Relaxed point defects in CoOsAl2 (Fm-3m)

Each is one defect in a periodic cell, named by the atoms that it adds and removes. Nearby atoms may have rearranged, and its site needn't be the most stable one. Unless it was free, the lattice is the bulk crystal's, which may come from another functional.

One Co vacancy (Al28Co13Os14, net moment 0.8 μB), relaxed in r2SCAN:
55
Lattice="0.0026 2.9335 -8.7953 -2.9335 -8.7953 0.0026 -8.7953 -0.0026 2.9335" pbc="T T T"
Al -4.398 -4.396 -7.33
Al -4.403 -1.464 -7.32
Al -1.466 -1.467 -7.317
Al -4.397 1.455 -7.326
Al -1.462 1.469 -7.331
Os -8.781 -5.862 -5.86
Co -5.853 -5.863 -5.868
Co -8.802 -2.942 -5.86
Os -5.868 -2.93 -5.859
Co -2.935 -2.941 -5.871
Os -8.793 -0.014 -5.859
Co -5.872 0.01 -5.858
Os -2.931 0 -5.862
Os -2.934 -5.862 -5.848
Al -10.264 -4.397 -4.394
Al -7.328 -4.389 -4.389
Al -4.406 -4.391 -4.394
Al -7.322 -1.468 -4.387
Al -4.397 -1.466 -4.396
Al -1.473 -1.472 -4.398
Al -7.327 1.468 -4.395
Al -4.395 1.458 -4.389
Al -1.476 1.464 -4.395
Co -8.805 -5.861 -2.939
Os -5.866 -5.862 -2.934
Co -2.933 -5.871 -2.92
Os -8.793 -2.928 -2.927
Co -5.863 -2.932 -2.93
Os -2.934 -2.937 -2.932
Co -8.794 0.006 -2.94
Os -5.861 -0.003 -2.925
Co -2.921 -0.004 -2.92
Al -10.25 -7.329 -1.464
Al -7.332 -7.322 -1.47
Al -4.399 -7.333 -1.465
Al -10.253 -4.392 -1.461
Al -7.329 -4.398 -1.463
Al -4.404 -4.397 -1.473
Al -7.32 -1.473 -1.465
Al -4.399 -1.475 -1.47
Al -1.462 -1.467 -1.465
Os -8.796 -5.865 0.003
Co -5.854 -5.874 -0.001
Os -2.933 -5.85 0
Co -8.791 -2.923 0.012
Os -5.858 -2.935 0
Co -2.924 -2.922 0.001
Os -8.793 -0.002 -0.012
Co -5.873 -0.002 0.009
Os -2.945 -0.003 0
Al -10.264 -7.334 1.472
Al -7.329 -7.319 1.467
Al -10.26 -4.398 1.457
Al -7.323 -4.401 1.461
Al -7.328 -1.468 1.471

One Os vacancy (Al28Co14Os13), relaxed in r2SCAN:
55
Lattice="0.0026 2.9335 -8.7953 -2.9335 -8.7953 0.0026 -8.7953 -0.0026 2.9335" pbc="T T T"
Al -4.414 -4.392 -7.323
Al -4.415 -1.461 -7.332
Al -1.439 -1.495 -7.302
Al -4.401 1.46 -7.322
Al -1.46 1.484 -7.324
Co -11.722 -5.858 -5.857
Co -5.869 -5.861 -5.857
Os -2.91 -5.83 -5.86
Co -8.796 -2.934 -5.888
Co -2.959 -2.93 -5.863
Co -5.866 -0.004 -5.858
Os -2.907 -0.017 -5.868
Os -8.789 -5.84 -5.842
Os -5.894 -2.93 -5.84
Os -8.792 -0.022 -5.829
Al -10.23 -4.373 -4.368
Al -7.355 -4.373 -4.364
Al -4.403 -4.404 -4.391
Al -7.361 -1.499 -4.363
Al -4.391 -1.459 -4.399
Al -1.439 -1.491 -4.427
Al -4.392 1.447 -4.401
Al -7.324 1.471 -4.403
Al -1.469 1.485 -4.393
Os -2.899 -2.933 -2.951
Co -8.794 -5.892 -2.929
Co -2.928 -5.859 -2.933
Os -5.887 -5.846 -2.923
Co -5.835 -2.934 -2.928
Co -8.796 0.027 -2.928
Os -5.884 -0.033 -2.932
Co -2.925 -0.002 -2.935
Al -10.266 -7.336 -1.455
Al -7.334 -7.347 -1.467
Al -4.393 -7.324 -1.469
Al -10.229 -4.367 -1.495
Al -7.355 -4.368 -1.489
Al -4.379 -4.402 -1.46
Al -7.359 -1.493 -1.489
Al -4.38 -1.471 -1.468
Al -1.461 -1.469 -1.448
Co -5.867 -5.861 -0.004
Os -2.915 -5.869 0.026
Os -8.797 -5.844 -0.029
Co -8.794 -2.932 0.031
Os -5.882 -2.928 -0.022
Co -2.93 -2.936 0.008
Os -8.8 -0.026 -0.016
Co -5.867 -0.008 -0.001
Os -2.932 -0.001 0.001
Al -10.266 -7.336 1.451
Al -7.336 -7.327 1.452
Al -10.268 -4.404 1.475
Al -7.323 -4.396 1.463
Al -7.325 -1.463 1.486

One Al vacancy (Al27Co14Os14, net moment 2.3 μB), relaxed in r2SCAN:
55
Lattice="0.0026 2.9335 -8.7953 -2.9335 -8.7953 0.0026 -8.7953 -0.0026 2.9335" pbc="T T T"
Al -4.394 -4.383 -7.319
Al -4.381 -1.481 -7.33
Al -1.475 -1.468 -7.321
Al -4.417 1.48 -7.321
Al -1.46 1.46 -7.341
Co -5.855 -5.856 -5.864
Os -2.902 -5.861 -5.894
Co -8.809 -2.939 -5.857
Os -5.882 -2.926 -5.868
Os -8.796 -0.008 -5.87
Co -5.85 -0.009 -5.868
Os -2.933 0.018 -5.863
Co -11.711 -5.852 -5.845
Os -8.829 -5.826 -5.827
Al -7.311 -4.406 -4.397
Al -4.385 -4.389 -4.414
Al -7.331 -1.459 -4.395
Al -4.388 -1.478 -4.408
Al -1.475 -1.485 -4.411
Al -7.32 1.432 -4.406
Al -4.409 1.469 -4.397
Al -1.456 1.469 -4.396
Co -10.307 -4.377 -4.348
Os -8.805 -2.963 -2.967
Co -8.811 -5.853 -2.938
Os -5.859 -5.868 -2.934
Co -2.94 -5.856 -2.944
Co -5.856 -2.93 -2.932
Os -2.938 -2.934 -2.909
Co -8.807 -0.015 -2.924
Os -5.862 -0.009 -2.927
Co -2.932 -0.012 -2.945
Al -10.259 -7.338 -1.458
Al -7.326 -7.334 -1.467
Al -4.402 -7.339 -1.466
Al -10.273 -4.387 -1.462
Al -7.324 -4.401 -1.466
Al -4.402 -4.413 -1.454
Al -7.335 -1.478 -1.467
Al -4.402 -1.463 -1.458
Al -1.46 -1.46 -1.462
Os -8.789 -5.865 -0.004
Co -5.853 -5.87 0.009
Os -2.894 -5.897 0.003
Co -8.804 -2.933 -0.014
Os -5.86 -2.937 0
Co -2.936 -2.945 0.014
Os -8.797 -0.011 -0.005
Co -5.863 -0.008 0.002
Os -2.933 -0.006 0.004
Al -10.255 -7.337 1.439
Al -7.339 -7.344 1.464
Al -10.252 -4.406 1.461
Al -7.333 -4.393 1.454
Al -7.322 -1.469 1.468
